Relaxed structures from a DFT study of interstitial C at the coincidence interface of tetragonal MoSi2(110) with TiN(001)

They can include metastable forms and reference structures, such as a clean host or a free molecule. Learned potentials proposed many of the starting structures, and made any amorphous part.

A slab (CMo36N48Si72Ti48), relaxed in r2SCAN with the first 42 atoms held:
205
Lattice="9.0347 0 0 -2.2909 11.755 0 0 0 33.37" pbc="T T F"
N 0.235 2.967 12.846
N 6.382 5.885 12.843
N 3.549 8.816 12.843
N 0.661 11.734 12.846
Ti 1.741 4.432 12.917
N 0.354 5.9 12.868
N 3.402 5.889 12.88
Ti 1.939 7.334 12.92
Ti -1.043 7.367 12.92
N 0.542 8.801 12.868
N 6.528 8.812 12.88
Ti -0.845 10.269 12.917
Ti 4.832 4.366 12.992
Ti 7.868 4.489 12.969
Ti 2.062 10.212 12.969
Ti 5.098 10.335 12.992
Ti 4.453 1.366 13.128
Ti 7.769 1.58 13.128
N 3.169 2.985 13.073
N 6.285 2.974 13.062
N -2.274 11.716 13.073
N 3.646 11.727 13.062
Ti 4.965 7.35 13.192
Ti 1.593 1.473 13.319
Si 2.808 0.728 15.532
Si 0.379 2.218 15.532
Mo 2.753 3.388 15.46
Mo 7.155 3.435 15.546
Si 0.463 4.778 15.491
Si 2.681 6.053 15.543
Si 7.25 8.648 15.543
Si 0.433 9.923 15.491
Mo -1.858 11.313 15.46
Mo 2.775 11.266 15.546
Si 4.943 4.86 15.604
Si 7.207 6.079 15.554
Si 2.724 8.622 15.554
Si 4.988 9.841 15.604
Si 7.232 0.849 15.675
Si 4.99 2.097 15.675
Mo 0.448 7.35 15.706
Mo 4.965 7.35 15.801
N 1.593 1.473 6.526
N 1.776 4.408 6.538
N 4.787 4.405 6.546
N 7.796 4.406 6.53
N -1.058 7.349 6.527
N 1.954 7.352 6.527
N 4.965 7.351 6.494
N -0.88 10.293 6.538
N 2.135 10.295 6.53
N 5.143 10.296 6.546
N 4.609 1.474 6.563
N 7.612 1.472 6.563
Ti 3.01 0.012 6.715
Ti 6.024 0.009 6.737
Ti 9.03 0.007 6.733
Ti 0.177 2.934 6.715
Ti 3.191 2.939 6.733
Ti 6.198 2.937 6.737
Ti 0.357 5.873 6.689
Ti 3.376 5.879 6.695
Ti 6.377 5.875 6.691
Ti 0.539 8.828 6.689
Ti 3.553 8.826 6.691
Ti 6.555 8.822 6.695
N -0.002 0.009 8.731
N 3.007 0.005 8.704
N 6.019 0.007 8.74
Ti 1.593 1.473 8.709
N 0.179 2.941 8.704
N 3.188 2.937 8.731
N 6.202 2.939 8.74
Ti 1.784 4.413 8.734
Ti 4.787 4.408 8.745
Ti 7.793 4.406 8.713
N 0.357 5.878 8.665
N 3.376 5.879 8.685
N 6.379 5.879 8.68
Ti 1.952 7.344 8.714
Ti -1.057 7.357 8.714
Ti 4.965 7.351 8.668
N 0.538 8.823 8.665
N 3.552 8.822 8.68
N 6.554 8.822 8.685
Ti -0.888 10.288 8.734
Ti 2.138 10.296 8.713
Ti 5.143 10.293 8.745
Ti 4.612 1.475 8.763
Ti 7.61 1.471 8.762
Ti 0.01 0.03 10.844
Ti 3.003 0.033 10.815
Ti 0.184 2.913 10.815
Ti 3.177 2.916 10.844
Ti 0.354 5.874 10.782
Ti 3.424 5.909 10.82
Ti 6.372 5.891 10.813
N 1.954 7.344 10.835
N -1.058 7.357 10.836
N 4.965 7.35 10.835
Ti 0.542 8.827 10.782
Ti 3.558 8.81 10.813
Ti 6.507 8.792 10.821
Ti 5.998 0.01 10.877
N 1.593 1.473 10.878
N 4.605 1.479 10.937
N 7.617 1.467 10.937
Ti 6.224 2.936 10.877
N 1.788 4.415 10.852
N 4.79 4.394 10.89
N 7.801 4.409 10.863
N -0.892 10.287 10.852
N 2.129 10.292 10.863
N 5.14 10.307 10.889
Si 6.107 0.144 17.829
Si 1.583 0.163 17.77
Mo 3.841 1.459 17.796
Mo 8.383 1.486 17.796
Si 1.606 2.783 17.77
Si 6.116 2.802 17.829
Si -0.69 4.096 17.779
Si 3.817 4.074 17.78
Mo 1.578 5.362 17.828
Si -0.675 6.699 17.825
Si 1.573 8.002 17.825
Mo -0.68 9.339 17.828
Si 1.588 10.605 17.779
Si 6.115 10.626 17.78
Mo 6.103 5.363 17.859
Si 3.819 6.7 17.872
Si 6.113 8.001 17.872
Mo 3.83 9.337 17.859
Si 2.732 0.821 20.082
Si 7.257 0.829 20.083
Si 0.458 2.125 20.082
Si 4.968 2.117 20.083
Mo 2.718 3.424 20.07
Mo 7.241 3.421 20.076
Si 0.463 4.739 20.076
Si 4.979 4.742 20.087
Si 2.696 6.034 20.096
Si 7.217 6.039 20.099
Mo 0.45 7.35 20.092
Mo 4.967 7.35 20.102
Si 2.717 8.662 20.099
Si 7.238 8.666 20.096
Si 0.436 9.961 20.076
Si 4.955 9.958 20.086
Mo -1.819 11.277 20.07
Mo 2.693 11.28 20.076
Si 1.593 0.164 22.342
Si 6.113 0.163 22.342
Mo 3.852 1.475 22.334
Mo 8.374 1.471 22.334
Si 1.598 2.782 22.342
Si 6.113 2.783 22.342
Si -0.684 4.08 22.344
Si 3.839 4.078 22.348
Mo 1.583 5.39 22.343
Mo 6.103 5.383 22.342
Mo -0.682 9.31 22.342
Mo 3.833 9.318 22.342
Si 1.584 10.621 22.344
Si 6.096 10.623 22.348
Si -0.672 6.698 22.357
Si 3.859 6.708 22.37
Si 1.572 8.003 22.357
Si 6.076 7.993 22.37
Si 2.748 0.828 24.627
Si 7.256 0.824 24.624
Si 0.444 2.118 24.627
Si 4.971 2.121 24.624
Mo 2.715 3.427 24.586
Mo 7.232 3.425 24.576
Si 0.452 4.737 24.61
Si 2.682 6.022 24.608
Mo 0.451 7.35 24.596
Mo 4.968 7.35 24.604
Si 7.254 8.678 24.608
Si 0.449 9.963 24.61
Mo -1.813 11.274 24.586
Mo 2.704 11.276 24.576
Si 4.982 4.753 24.652
Si 7.205 6.042 24.657
Si 2.731 8.659 24.657
Si 4.954 9.947 24.651
Mo 3.875 1.457 26.774
Mo 8.353 1.489 26.774
Mo 1.529 5.34 26.772
Mo 6.066 5.441 26.816
Mo 3.871 9.261 26.817
Mo -0.627 9.36 26.772
Si 6.1 0.114 26.855
Si 1.576 0.174 26.86
Si 1.618 2.771 26.861
Si 6.128 2.831 26.855
Si 3.79 4.027 26.891
Si -0.777 4.078 26.86
Si 3.594 6.557 26.944
Si -0.625 6.715 26.908
Si 1.528 7.986 26.908
Si 6.344 8.143 26.945
Si 1.678 10.623 26.861
Si 6.147 10.673 26.891
C 4.969 7.349 27.739

A slab (CMo36N48Si72Ti48), relaxed in r2SCAN with the first 42 atoms held:
205
Lattice="9.0347 0 0 -2.2909 11.755 0 0 0 33.37" pbc="T T F"
N 0.235 2.967 12.846
N 6.382 5.885 12.843
N 3.549 8.816 12.843
N 0.661 11.734 12.846
Ti 1.741 4.432 12.917
N 0.354 5.9 12.868
N 3.402 5.889 12.88
Ti 1.939 7.334 12.92
Ti -1.043 7.367 12.92
N 0.542 8.801 12.868
N 6.528 8.812 12.88
Ti -0.845 10.269 12.917
Ti 4.832 4.366 12.992
Ti 7.868 4.489 12.969
Ti 2.062 10.212 12.969
Ti 5.098 10.335 12.992
Ti 4.453 1.366 13.128
Ti 7.769 1.58 13.128
N 3.169 2.985 13.073
N 6.285 2.974 13.062
N -2.274 11.716 13.073
N 3.646 11.727 13.062
Ti 4.965 7.35 13.192
Ti 1.593 1.473 13.319
Si 2.808 0.728 15.532
Si 0.379 2.218 15.532
Mo 2.753 3.388 15.46
Mo 7.155 3.435 15.546
Si 0.463 4.778 15.491
Si 2.681 6.053 15.543
Si 7.25 8.648 15.543
Si 0.433 9.923 15.491
Mo -1.858 11.313 15.46
Mo 2.775 11.266 15.546
Si 4.943 4.86 15.604
Si 7.207 6.079 15.554
Si 2.724 8.622 15.554
Si 4.988 9.841 15.604
Si 7.232 0.849 15.675
Si 4.99 2.097 15.675
Mo 0.448 7.35 15.706
Mo 4.965 7.35 15.801
C 5.144 10.325 5.461
N 1.584 1.474 6.519
N 1.776 4.41 6.539
N 7.797 4.409 6.531
N 4.965 7.341 6.511
N -1.06 7.352 6.527
N 1.961 7.354 6.52
N 2.125 10.295 6.545
Ti 5.985 0.036 6.619
N 4.609 1.476 6.561
N 7.61 1.487 6.586
N 4.786 4.407 6.552
Ti 3.503 8.79 6.622
Ti 6.596 8.798 6.597
N -0.873 10.292 6.553
Ti 0.038 0.049 6.659
Ti 0.167 2.942 6.717
Ti 3.18 2.933 6.733
Ti 6.209 2.954 6.738
Ti 0.361 5.874 6.69
Ti 3.384 5.876 6.696
Ti 6.37 5.868 6.693
Ti 0.545 8.84 6.692
Ti 0.708 11.753 6.717
N 5.146 10.299 6.784
N 0.005 0.016 8.718
N 3.004 0.002 8.702
N 6.013 0.013 8.719
Ti 1.604 1.487 8.713
N 0.177 2.94 8.705
N 3.189 2.941 8.731
N 6.204 2.94 8.739
Ti 1.784 4.414 8.731
Ti 7.798 4.41 8.716
N 0.358 5.876 8.666
N 3.378 5.881 8.686
N 6.374 5.877 8.679
Ti 1.948 7.335 8.72
Ti -1.06 7.352 8.724
Ti 4.975 7.367 8.664
N 0.539 8.826 8.664
N 3.54 8.812 8.666
N 6.561 8.816 8.667
Ti -0.908 10.281 8.735
Ti 2.157 10.306 8.717
Ti 5.137 10.294 8.694
Ti 4.612 1.477 8.768
Ti 7.598 1.453 8.76
Ti 4.778 4.404 8.751
Ti 2.999 0.022 10.807
Ti 0.177 2.911 10.815
Ti 3.171 2.905 10.836
Ti 0.354 5.878 10.776
Ti 3.428 5.912 10.818
Ti 6.373 5.889 10.813
N 1.955 7.343 10.834
N -1.061 7.36 10.831
N 4.966 7.352 10.835
Ti 0.545 8.833 10.781
Ti 3.55 8.805 10.827
Ti 6.506 8.787 10.848
Ti 0.021 0.04 10.872
Ti 5.992 0.01 10.928
N 1.588 1.469 10.879
N 4.608 1.477 10.932
N 7.612 1.464 10.937
Ti 6.228 2.939 10.876
N 1.787 4.413 10.853
N 4.789 4.392 10.89
N 7.802 4.41 10.865
N -0.896 10.284 10.852
N 2.132 10.292 10.864
N 5.137 10.302 10.867
Si 6.105 0.145 17.83
Si 1.58 0.164 17.771
Mo 3.839 1.46 17.798
Mo 8.379 1.488 17.798
Si 1.603 2.783 17.77
Si 6.114 2.802 17.83
Si -0.693 4.096 17.78
Si 3.814 4.074 17.779
Mo 1.576 5.362 17.829
Si -0.677 6.699 17.823
Si 1.57 8.002 17.824
Mo -0.683 9.34 17.829
Si 1.586 10.606 17.78
Si 6.113 10.628 17.779
Mo 6.1 5.362 17.86
Si 3.817 6.7 17.87
Si 6.111 8.001 17.87
Mo 3.828 9.339 17.86
Si 2.727 0.822 20.084
Si 7.251 0.831 20.085
Si 0.453 2.126 20.084
Si 4.963 2.118 20.085
Mo 2.713 3.422 20.071
Mo 7.236 3.424 20.081
Si 0.458 4.74 20.078
Si 4.972 4.742 20.084
Si 2.688 6.034 20.095
Si 7.214 6.04 20.095
Mo 0.444 7.352 20.09
Mo 4.962 7.351 20.102
Si 2.71 8.663 20.095
Si 7.235 8.67 20.094
Si 0.431 9.963 20.079
Si 4.951 9.96 20.084
Mo -1.825 11.281 20.071
Mo 2.688 11.28 20.08
Si 1.584 0.165 22.346
Si 6.102 0.164 22.347
Mo 3.846 1.475 22.34
Mo 8.365 1.474 22.34
Si 1.592 2.784 22.346
Si 6.109 2.785 22.347
Si -0.687 4.082 22.349
Si 3.829 4.08 22.347
Mo 1.575 5.391 22.343
Mo 6.093 5.39 22.344
Mo -0.69 9.314 22.343
Mo 3.826 9.314 22.344
Si 1.572 10.623 22.348
Si 6.09 10.624 22.346
Si -0.677 6.703 22.353
Si 3.839 6.702 22.355
Si 1.562 8.002 22.353
Si 6.081 8.002 22.355
Si 2.734 0.831 24.631
Si 7.252 0.831 24.631
Si 0.439 2.119 24.631
Si 4.956 2.119 24.631
Mo 2.709 3.434 24.588
Mo 7.227 3.434 24.589
Si 0.464 4.749 24.633
Si 4.981 4.748 24.632
Si 2.685 6.036 24.634
Si 7.203 6.036 24.633
Mo 0.441 7.353 24.591
Mo 4.958 7.352 24.591
Si 2.713 8.668 24.632
Si 7.231 8.669 24.633
Si 0.418 9.956 24.633
Si 4.936 9.957 24.632
Mo -1.828 11.271 24.588
Mo 2.69 11.271 24.589
Mo 3.844 1.475 26.782
Mo 8.361 1.475 26.781
Mo 1.574 5.393 26.784
Mo 6.091 5.393 26.783
Mo -0.695 9.312 26.784
Mo 3.823 9.312 26.783
Si 1.558 0.159 26.866
Si 6.076 0.159 26.866
Si 1.614 2.791 26.866
Si 6.131 2.791 26.867
Si -0.712 4.076 26.867
Si 3.805 4.076 26.867
Si -0.656 6.71 26.868
Si 3.861 6.71 26.868
Si 1.537 7.995 26.868
Si 6.054 7.995 26.868
Si 1.593 10.629 26.867
Si 6.11 10.629 26.867

A slab (CMo36N48Si72Ti48), relaxed in r2SCAN with the first 42 atoms held:
205
Lattice="9.0347 0 0 -2.2909 11.755 0 0 0 33.37" pbc="T T F"
N 0.235 2.967 12.846
N 6.382 5.885 12.843
N 3.549 8.816 12.843
N 0.661 11.734 12.846
Ti 1.741 4.432 12.917
N 0.354 5.9 12.868
N 3.402 5.889 12.88
Ti 1.939 7.334 12.92
Ti -1.043 7.367 12.92
N 0.542 8.801 12.868
N 6.528 8.812 12.88
Ti -0.845 10.269 12.917
Ti 4.832 4.366 12.992
Ti 7.868 4.489 12.969
Ti 2.062 10.212 12.969
Ti 5.098 10.335 12.992
Ti 4.453 1.366 13.128
Ti 7.769 1.58 13.128
N 3.169 2.985 13.073
N 6.285 2.974 13.062
N -2.274 11.716 13.073
N 3.646 11.727 13.062
Ti 4.965 7.35 13.192
Ti 1.593 1.473 13.319
Si 2.808 0.728 15.532
Si 0.379 2.218 15.532
Mo 2.753 3.388 15.46
Mo 7.155 3.435 15.546
Si 0.463 4.778 15.491
Si 2.681 6.053 15.543
Si 7.25 8.648 15.543
Si 0.433 9.923 15.491
Mo -1.858 11.313 15.46
Mo 2.775 11.266 15.546
Si 4.943 4.86 15.604
Si 7.207 6.079 15.554
Si 2.724 8.622 15.554
Si 4.988 9.841 15.604
Si 7.232 0.849 15.675
Si 4.99 2.097 15.675
Mo 0.448 7.35 15.706
Mo 4.965 7.35 15.801
N 1.593 1.473 6.526
N 1.776 4.408 6.538
N 4.787 4.405 6.546
N 7.795 4.406 6.53
N -1.058 7.349 6.526
N 1.954 7.352 6.527
N 4.965 7.35 6.494
N -0.881 10.293 6.538
N 2.134 10.295 6.53
N 5.143 10.296 6.546
N 4.609 1.474 6.563
N 7.612 1.472 6.563
Ti 3.01 0.012 6.715
Ti 6.024 0.009 6.737
Ti 9.03 0.007 6.733
Ti 0.176 2.934 6.715
Ti 3.191 2.939 6.733
Ti 6.197 2.937 6.737
Ti 0.357 5.872 6.689
Ti 3.375 5.879 6.695
Ti 6.377 5.875 6.691
Ti 0.538 8.828 6.689
Ti 3.553 8.826 6.691
Ti 6.555 8.822 6.695
N -0.002 0.009 8.731
N 3.007 0.004 8.704
N 6.019 0.007 8.74
Ti 1.593 1.473 8.709
N 0.179 2.941 8.704
N 3.188 2.937 8.731
N 6.202 2.939 8.74
Ti 1.783 4.413 8.734
Ti 4.787 4.408 8.745
Ti 7.793 4.405 8.713
N 0.357 5.878 8.665
N 3.376 5.879 8.685
N 6.379 5.879 8.68
Ti 1.952 7.344 8.714
Ti -1.057 7.357 8.714
Ti 4.965 7.35 8.668
N 0.538 8.823 8.665
N 3.551 8.822 8.68
N 6.554 8.821 8.685
Ti -0.888 10.287 8.734
Ti 2.137 10.295 8.713
Ti 5.143 10.292 8.745
Ti 4.612 1.474 8.763
Ti 7.609 1.471 8.762
Ti 0.01 0.03 10.844
Ti 3.002 0.033 10.815
Ti 0.184 2.913 10.815
Ti 3.177 2.916 10.844
Ti 0.353 5.873 10.782
Ti 3.423 5.909 10.82
Ti 6.372 5.891 10.813
N 1.954 7.344 10.835
N -1.058 7.357 10.836
N 4.965 7.35 10.835
Ti 0.542 8.827 10.782
Ti 3.558 8.809 10.813
Ti 6.507 8.791 10.821
Ti 5.998 0.01 10.877
N 1.593 1.473 10.878
N 4.605 1.479 10.937
N 7.616 1.467 10.937
Ti 6.223 2.936 10.877
N 1.788 4.414 10.852
N 4.79 4.394 10.89
N 7.801 4.409 10.863
N -0.892 10.286 10.852
N 2.129 10.291 10.863
N 5.14 10.307 10.889
Si 6.105 0.143 17.831
Si 1.581 0.162 17.771
Mo 3.839 1.458 17.796
Mo 8.381 1.486 17.796
Si 1.604 2.782 17.769
Si 6.115 2.801 17.828
Si -0.691 4.096 17.778
Si 3.816 4.073 17.778
Mo 1.577 5.362 17.827
Si -0.675 6.7 17.825
Si 1.572 8.003 17.826
Mo -0.681 9.339 17.83
Si 1.587 10.604 17.782
Si 6.114 10.627 17.781
Mo 6.103 5.363 17.858
Si 3.819 6.701 17.872
Si 6.112 8.002 17.872
Mo 3.829 9.338 17.861
Si 2.728 0.818 20.084
Si 7.254 0.827 20.084
Si 0.455 2.124 20.08
Si 4.966 2.115 20.082
Mo 2.717 3.421 20.066
Mo 7.239 3.422 20.076
Si 0.462 4.74 20.076
Si 4.977 4.742 20.079
Si 2.694 6.035 20.094
Si 7.218 6.042 20.094
Mo 0.449 7.352 20.093
Mo 4.966 7.352 20.103
Si 2.715 8.662 20.101
Si 7.238 8.669 20.101
Si 0.433 9.961 20.085
Si 4.955 9.959 20.09
Mo -1.822 11.278 20.072
Mo 2.69 11.277 20.082
Si 6.105 0.159 22.348
Mo 3.848 1.47 22.333
Mo 8.369 1.469 22.334
Si 1.597 2.782 22.334
Si 6.112 2.781 22.335
Si -0.68 4.082 22.337
Si 3.835 4.079 22.334
Mo 1.583 5.391 22.336
Mo 6.099 5.391 22.338
Si 1.585 0.159 22.352
Si -0.67 6.704 22.355
Si 3.848 6.704 22.361
Si 1.569 8.002 22.362
Si 6.084 7.999 22.366
Mo -0.689 9.31 22.355
Mo 3.836 9.314 22.356
Si 1.575 10.618 22.357
Si 6.097 10.623 22.358
Si 2.735 0.826 24.627
Si 7.253 0.84 24.623
Si 0.45 2.128 24.605
Si 4.959 2.119 24.611
Mo 2.716 3.431 24.569
Mo 7.234 3.432 24.558
Si 0.473 4.744 24.613
Si 4.983 4.734 24.607
Si 2.698 6.037 24.63
Si 7.215 6.024 24.624
Mo 4.963 7.337 24.61
Mo 0.453 7.352 24.598
Mo -1.82 11.281 24.607
Mo 2.691 11.267 24.596
Si 2.721 8.664 24.652
Si 7.23 8.661 24.658
Si 0.423 9.956 24.653
Si 4.95 9.96 24.657
Mo 3.853 1.46 26.767
Mo 8.38 1.548 26.76
Si 6.134 2.746 26.828
Si 1.628 2.803 26.845
Si -0.701 4.116 26.83
Si 3.805 4.059 26.847
Mo 6.088 5.315 26.762
Mo 1.58 5.403 26.77
Mo -0.759 9.285 26.82
Mo 3.903 9.334 26.819
Si 1.577 0.217 26.9
Si 6.07 0.185 26.868
Si 3.856 6.646 26.902
Si -0.636 6.678 26.869
Si 1.54 8.037 26.87
Si 1.604 10.583 26.87
Si 6.095 7.725 26.953
Si 6.084 10.893 26.952
C 6.085 9.309 27.756

A slab (CMo36N48Si72Ti48), relaxed in r2SCAN with the first 42 atoms held:
205
Lattice="9.0347 0 0 -2.2909 11.755 0 0 0 33.37" pbc="T T F"
N 0.235 2.967 12.846
N 6.382 5.885 12.843
N 3.549 8.816 12.843
N 0.661 11.734 12.846
Ti 1.741 4.432 12.917
N 0.354 5.9 12.868
N 3.402 5.889 12.88
Ti 1.939 7.334 12.92
Ti -1.043 7.367 12.92
N 0.542 8.801 12.868
N 6.528 8.812 12.88
Ti -0.845 10.269 12.917
Ti 4.832 4.366 12.992
Ti 7.868 4.489 12.969
Ti 2.062 10.212 12.969
Ti 5.098 10.335 12.992
Ti 4.453 1.366 13.128
Ti 7.769 1.58 13.128
N 3.169 2.985 13.073
N 6.285 2.974 13.062
N -2.274 11.716 13.073
N 3.646 11.727 13.062
Ti 4.965 7.35 13.192
Ti 1.593 1.473 13.319
Si 2.808 0.728 15.532
Si 0.379 2.218 15.532
Mo 2.753 3.388 15.46
Mo 7.155 3.435 15.546
Si 0.463 4.778 15.491
Si 2.681 6.053 15.543
Si 7.25 8.648 15.543
Si 0.433 9.923 15.491
Mo -1.858 11.313 15.46
Mo 2.775 11.266 15.546
Si 4.943 4.86 15.604
Si 7.207 6.079 15.554
Si 2.724 8.622 15.554
Si 4.988 9.841 15.604
Si 7.232 0.849 15.675
Si 4.99 2.097 15.675
Mo 0.448 7.35 15.706
Mo 4.965 7.35 15.801
C 4.967 7.353 5.404
N 1.593 1.473 6.531
N 1.784 4.405 6.529
N 7.796 4.403 6.53
N -1.054 7.349 6.537
N 1.949 7.352 6.535
N -0.889 10.296 6.529
N 2.134 10.297 6.53
N 4.607 1.474 6.565
N 7.614 1.472 6.565
N 4.789 4.398 6.561
Ti 3.313 5.825 6.632
Ti 6.43 5.837 6.601
Ti 3.5 8.864 6.601
Ti 6.615 8.874 6.632
N 5.141 10.303 6.562
Ti 3 0.007 6.716
Ti 6.033 0.022 6.737
Ti 9.018 0.011 6.733
Ti 0.187 2.939 6.717
Ti 3.203 2.934 6.732
Ti 6.188 2.924 6.737
Ti 0.366 5.89 6.691
N 4.965 7.35 6.713
Ti 0.529 8.811 6.691
Ti 4.965 7.35 8.623
N 3.006 0.009 8.706
N 6.022 0.008 8.739
N 9.031 0.009 8.731
Ti 1.593 1.473 8.709
N 0.18 2.937 8.706
N 3.19 2.937 8.731
N 6.2 2.938 8.739
Ti 1.774 4.399 8.74
Ti 4.795 4.421 8.738
Ti 7.795 4.396 8.721
N 0.359 5.879 8.665
N 3.368 5.871 8.669
N 6.386 5.874 8.658
Ti -1.073 7.35 8.714
Ti 1.968 7.351 8.713
N 0.536 8.821 8.665
N 3.544 8.827 8.658
N 6.562 8.829 8.669
Ti -0.879 10.301 8.74
Ti 2.135 10.305 8.721
Ti 5.135 10.28 8.738
Ti 4.607 1.47 8.768
Ti 7.614 1.475 8.768
Ti -0.003 0.021 10.845
Ti 2.997 0.03 10.811
Ti 0.19 2.916 10.811
Ti 3.19 2.925 10.845
Ti 0.359 5.882 10.776
Ti 3.408 5.897 10.835
Ti 6.375 5.889 10.84
N 1.958 7.346 10.835
N -1.063 7.355 10.835
N 4.965 7.35 10.801
Ti 0.536 8.819 10.776
Ti 3.555 8.812 10.84
Ti 6.522 8.803 10.836
Ti 6.003 0.015 10.876
N 1.593 1.473 10.879
N 4.603 1.477 10.938
N 7.619 1.469 10.938
Ti 6.218 2.931 10.876
N 1.791 4.416 10.851
N 4.794 4.398 10.89
N 7.797 4.414 10.858
N -0.896 10.285 10.851
N 2.133 10.287 10.858
N 5.137 10.303 10.89
Si 6.106 0.144 17.829
Si 1.582 0.163 17.77
Mo 3.84 1.459 17.798
Mo 8.382 1.487 17.798
Si 1.605 2.782 17.77
Si 6.115 2.802 17.829
Si -0.691 4.096 17.78
Si 3.816 4.073 17.779
Mo 1.577 5.361 17.828
Si -0.675 6.699 17.824
Si 1.571 8.002 17.824
Mo -0.681 9.339 17.828
Si 1.588 10.605 17.78
Si 6.115 10.628 17.779
Mo 6.102 5.362 17.86
Si 3.818 6.699 17.871
Si 6.113 8.001 17.87
Mo 3.829 9.338 17.86
Si 2.731 0.82 20.084
Si 7.255 0.829 20.085
Si 0.457 2.125 20.084
Si 4.967 2.116 20.085
Mo 2.717 3.421 20.071
Mo 7.239 3.422 20.08
Si 0.462 4.739 20.079
Si 4.976 4.741 20.083
Si 2.692 6.032 20.094
Si 7.218 6.039 20.095
Mo 0.448 7.35 20.09
Mo 4.966 7.35 20.102
Si 2.714 8.661 20.095
Si 7.239 8.668 20.094
Si 0.435 9.961 20.078
Si 4.955 9.959 20.083
Mo -1.82 11.279 20.071
Mo 2.692 11.278 20.08
Si 1.59 0.163 22.346
Si 6.108 0.162 22.346
Mo 3.852 1.473 22.34
Mo 8.371 1.472 22.34
Si 1.598 2.782 22.346
Si 6.115 2.783 22.346
Si -0.681 4.079 22.348
Si 3.835 4.078 22.346
Mo 1.581 5.388 22.343
Mo 6.099 5.388 22.344
Mo -0.684 9.312 22.343
Mo 3.833 9.312 22.344
Si 1.578 10.621 22.348
Si 6.097 10.622 22.346
Si -0.671 6.7 22.353
Si 3.845 6.7 22.355
Si 1.568 8 22.353
Si 6.087 8 22.355
Si 2.742 0.829 24.63
Si 7.26 0.829 24.63
Si 0.447 2.116 24.63
Si 4.964 2.116 24.63
Mo 2.717 3.431 24.588
Mo 7.235 3.431 24.589
Si 0.472 4.746 24.633
Si 4.989 4.746 24.632
Si 2.693 6.034 24.633
Si 7.211 6.034 24.632
Mo 4.966 7.35 24.591
Mo 0.449 7.35 24.591
Si 2.721 8.666 24.632
Si 7.239 8.666 24.633
Si 0.426 9.954 24.633
Si 4.944 9.954 24.632
Mo -1.82 11.268 24.588
Mo 2.697 11.269 24.588
Mo 3.853 1.473 26.781
Mo 8.37 1.472 26.781
Mo 1.583 5.39 26.784
Mo 6.101 5.39 26.782
Mo -0.685 9.31 26.784
Mo 3.832 9.31 26.782
Si 1.567 0.156 26.866
Si 6.084 0.156 26.866
Si 1.622 2.789 26.866
Si 6.139 2.789 26.866
Si -0.704 4.073 26.867
Si 3.814 4.073 26.867
Si -0.648 6.707 26.868
Si 3.87 6.707 26.868
Si 1.545 7.992 26.868
Si 6.063 7.992 26.868
Si 1.601 10.627 26.867
Si 6.119 10.627 26.867
